Relaxed point defects in VYO4 (I41/a)

Each is one defect in a periodic cell, named by the atoms that it adds and removes. Nearby atoms may have rearranged, and its site needn't be the most stable one. Unless it was free, the lattice is the bulk crystal's, which may come from another functional.

One Y vacancy (O64V16Y15, net moment 1 μB), relaxed in r2SCAN:
95
Lattice="-10.0559 0 0 0 -10.0559 0 15.0838 15.0838 11.2034" pbc="T T T"
O -8.781 -8.021 0.441
O -1.275 0.479 0.441
O -6.313 -9.381 0.463
O -3.743 -8.217 0.463
O -1.247 -4.557 0.517
O -6.314 -4.417 0.509
O -3.742 -3.125 0.509
O -8.809 -2.985 0.517
V 0 1.257 1.323
Y -2.523 -6.357 1.449
Y -7.522 -6.237 1.41
V -5.028 -3.771 1.449
V 0 -3.771 1.424
Y -2.534 -1.305 1.41
Y -7.533 -1.185 1.449
V -5.028 1.257 1.429
O -4.322 -0.109 2.229
O 0.725 0.011 2.247
O -0.725 2.502 2.247
O -5.734 2.623 2.229
O -4.295 -5.065 2.318
O 0.757 -5.018 2.321
O -5.761 -2.477 2.318
O -0.757 -2.524 2.321
O -1.809 -0.048 3.232
O 3.318 0.043 3.237
O -3.318 2.47 3.237
O 1.809 2.561 3.232
O -1.777 -5.104 3.291
O 3.265 -5.015 3.287
O -3.265 -2.528 3.287
O 1.777 -2.438 3.291
V -2.507 -3.805 4.168
V 2.507 -3.737 4.168
Y -0.018 -1.179 4.214
Y 5.022 -1.247 4.215
V -2.54 1.22 4.169
V 2.54 1.294 4.169
Y 0.018 3.693 4.214
Y 5.034 3.76 4.215
O 1.326 0.508 4.975
O -1.326 2.006 4.975
O -1.249 -3.08 5.07
O 3.768 -3.021 5.094
O 6.208 0.525 5.102
O 3.848 1.989 5.102
O 6.288 5.535 5.094
O 1.249 5.594 5.07
O -1.395 -0.55 5.915
O 1.395 3.063 5.915
O -1.173 4.486 6.121
O 3.848 4.471 6.14
O 1.173 8.084 6.121
O 6.208 8.098 6.14
O 3.688 -0.509 6.207
O 6.367 3.023 6.207
V 2.519 3.688 6.947
Y 0 6.285 6.935
V 7.537 8.882 6.947
Y 5.028 1.257 6.986
Y 5.028 6.285 6.96
V 7.602 3.84 7.066
V 2.454 8.729 7.066
O 3.109 2.367 7.936
O 1.647 4.875 7.87
O 6.861 5.187 7.856
O 3.194 7.382 7.856
O 8.409 7.694 7.87
O 6.947 10.202 7.936
O 8.391 2.861 8.249
O 1.664 9.709 8.249
O 5.709 2.527 8.902
O 4.297 5.003 8.874
O 5.759 7.567 8.874
O 4.347 10.042 8.902
O 9.268 5.213 8.971
O 10.844 7.356 8.971
O 9.62 10.821 9.173
O 10.491 11.804 9.173
V 9.797 3.737 9.599
V 10.315 8.832 9.599
V 5.027 3.795 9.842
Y 12.567 6.125 9.757
Y 7.544 6.445 9.757
V 5.029 8.775 9.842
Y 12.708 11.238 9.839
Y 7.404 11.388 9.839
O 11.248 4.174 10.385
O 8.864 8.395 10.385
O 6.329 4.547 10.67
O 13.783 8.022 10.67
O 6.297 9.546 10.734
O 13.815 13.079 10.734
O 11.349 9.415 10.773
O 8.762 13.21 10.773
